Relaxed structures from a DFT study of gaseous AlPhCl2; name: dichloro(phenyl)aluminium

They can include metastable forms and fragments. An ion may have rearranged or come apart. Learned potentials proposed many of the starting structures.

The neutral form of AlPhCl2 (1 Al, 6 C, 2 Cl and 5 H atoms, singlet), relaxed in ωB97X-D3(BJ):
14
pbc="F F F"
Al 2.622 -0.336 -0.099
C 0.104 0.417 1.13
C -1.279 0.595 1.184
C -2.066 0.265 0.078
C -1.472 -0.243 -1.079
C -0.089 -0.42 -1.13
C 0.723 -0.093 -0.027
H 0.712 0.679 2.002
H -1.746 0.992 2.09
H -3.151 0.405 0.119
H -2.09 -0.502 -1.944
H 0.367 -0.818 -2.043
Cl 3.537 -1.102 -1.809
Cl 3.829 0.162 1.527

The cation of AlPhCl2 (1 Al, 6 C, 2 Cl and 5 H atoms, charge +1, doublet), relaxed in ωB97X-D3(BJ):
14
pbc="F F F"
Al 2.73 -0.344 -0.103
C 0.142 0.41 1.105
C -1.3 0.594 1.163
C -2.109 0.265 0.077
C -1.497 -0.241 -1.059
C -0.055 -0.421 -1.107
C 0.781 -0.098 -0.026
H 0.724 0.685 1.992
H -1.741 0.997 2.081
H -3.191 0.403 0.121
H -2.089 -0.513 -1.939
H 0.376 -0.824 -2.031
Cl 3.465 -1.104 -1.865
Cl 3.766 0.19 1.59

The anion of AlPhCl2 (1 Al, 6 C, 2 Cl and 5 H atoms, charge -1, doublet), relaxed in ωB97X-D3(BJ):
14
pbc="F F F"
Al 2.649 -0.852 0.109
C 0.105 0.303 1.163
C -1.253 0.638 1.157
C -2.037 0.361 0.032
C -1.446 -0.247 -1.079
C -0.086 -0.576 -1.057
C 0.729 -0.312 0.061
H 0.705 0.539 2.05
H -1.703 1.122 2.031
H -3.101 0.622 0.021
H -2.047 -0.461 -1.97
H 0.36 -1.043 -1.943
Cl 3.418 -0.702 -1.952
Cl 3.707 0.608 1.377
